Relaxed crystal structures

Sc4N3 (R-3m), relaxed in r2SCAN:
{"group": "R-3m", "cell": {"a": 3.207, "c": 31.526}, "sites": [["Sc", "6c", 0, 0, 0.1194], ["Sc", "6c", 0, 0, 0.3729], ["N", "3a", 0, 0, 0], ["N", "6c", 0, 0, 0.249]]}
